Relaxed structures: Si0.6875Ge0.3125/Si0.875Sn0.125 on Si(110)

Each layer is strained to the substrate's lattice, and an alloy is one quasirandom cell.

A superlattice of the two layers (Ge20Si100Sn8), relaxed in r2SCAN:
128
Lattice="7.682 0 0 0 10.864 0 0 0 31.5885" pbc="T T T"
Si 3.843 5.367 0.923
Si 0.019 0.031 0.951
Si 3.846 0.066 1.016
Si 1.964 3.981 1.011
Si 5.72 3.985 0.984
Si 1.949 9.539 1.006
Ge 7.681 5.286 1.14
Si 5.764 9.637 1.17
Si 0.008 1.344 2.9
Si 5.753 2.649 2.911
Ge 3.833 6.797 2.851
Si 1.904 8.185 2.931
Si 3.845 1.317 2.996
Ge 1.938 2.711 3.01
Si 0.017 6.804 2.977
Si 5.787 8.152 2.973
Ge 5.811 4.06 4.846
Si 1.885 4.106 4.923
Ge 3.83 5.439 4.873
Si 0.022 5.498 4.923
Si 5.753 9.444 4.929
Si 1.934 9.457 4.906
Si 3.848 10.791 4.885
Ge 7.68 10.846 4.879
Si 0.006 1.311 6.874
Ge 3.839 1.285 6.852
Ge 1.898 2.728 6.863
Ge 5.788 2.706 6.87
Ge 3.848 6.799 6.887
Si 7.681 6.806 6.871
Si 1.9 8.168 6.875
Si 5.788 8.169 6.893
Si 1.939 4.073 8.821
Si 5.746 4.052 8.838
Si 3.846 5.401 8.818
Ge 7.679 5.444 8.837
Si 1.909 9.498 8.82
Si 5.776 9.499 8.829
Si 3.842 10.824 8.843
Si 0.002 10.857 8.814
Si 7.662 1.335 10.74
Si 5.759 2.68 10.742
Ge 3.84 6.804 10.745
Si 3.861 1.309 10.77
Ge 1.923 2.698 10.76
Si 0.002 6.812 10.794
Si 1.896 8.171 10.757
Si 5.787 8.17 10.767
Ge 7.678 0.003 12.731
Ge 5.799 4.043 12.705
Si 1.882 4.072 12.703
Ge 3.818 5.421 12.742
Si 0.02 5.466 12.712
Si 1.934 9.481 12.703
Si 5.745 9.476 12.714
Si 3.842 10.829 12.701
Si 5.785 8.152 14.65
Si 0.011 1.314 14.739
Ge 3.821 1.298 14.686
Ge 5.784 2.696 14.731
Ge 1.888 2.753 14.676
Si 0.005 6.789 14.656
Ge 3.831 6.805 14.742
Si 1.891 8.183 14.664
Si 1.908 4.125 16.625
Si 7.661 5.467 16.604
Si 1.903 9.479 16.627
Si 5.77 9.48 16.577
Si 3.847 10.797 16.647
Si 5.766 4.102 16.658
Si 3.854 5.432 16.701
Si 7.666 10.841 16.672
Si 1.92 2.622 18.398
Si 3.865 1.37 18.506
Si 7.628 6.798 18.534
Si 1.914 8.053 18.49
Si 5.753 8.215 18.542
Si 7.645 1.379 18.57
Si 5.743 2.763 18.581
Si 3.88 6.796 18.622
Si 7.575 5.399 20.399
Si 5.741 9.68 20.398
Si 3.916 0.214 20.539
Sn 1.943 3.971 20.526
Si 7.603 0.168 20.582
Si 5.721 4.04 20.585
Si 3.923 5.521 20.606
Sn 1.94 9.52 20.567
Sn 5.665 8.338 22.54
Si 3.874 1.363 22.623
Si 7.641 1.357 22.632
Si 5.759 2.764 22.615
Sn 0.061 6.665 22.57
Si 3.793 6.694 22.635
Si 1.914 2.645 22.702
Si 2.039 8.163 22.706
Si 0.001 0.02 24.599
Si 3.85 0.038 24.609
Si 1.935 4.031 24.607
Si 5.739 4.032 24.601
Si 3.852 5.403 24.601
Si 1.941 9.52 24.604
Si 7.665 5.312 24.692
Si 5.756 9.609 24.696
Si 1.934 2.633 26.449
Si 3.849 1.374 26.529
Si 7.667 1.382 26.53
Si 5.736 2.731 26.549
Si 3.872 6.788 26.527
Si 7.645 6.786 26.513
Si 1.92 8.072 26.459
Si 5.756 8.196 26.542
Si 7.572 5.433 28.413
Si 5.748 9.639 28.417
Si 7.605 0.141 28.531
Si 3.923 0.168 28.524
Si 5.728 4.053 28.529
Si 3.932 5.535 28.53
Sn 1.939 4.006 28.553
Sn 1.94 9.488 28.576
Si 3.891 1.348 30.589
Si 7.636 1.35 30.568
Si 5.763 2.769 30.556
Sn 0.046 6.686 30.589
Si 3.811 6.684 30.573
Sn 5.657 8.363 30.6
Si 1.921 2.614 30.69
Si 2.052 8.14 30.723
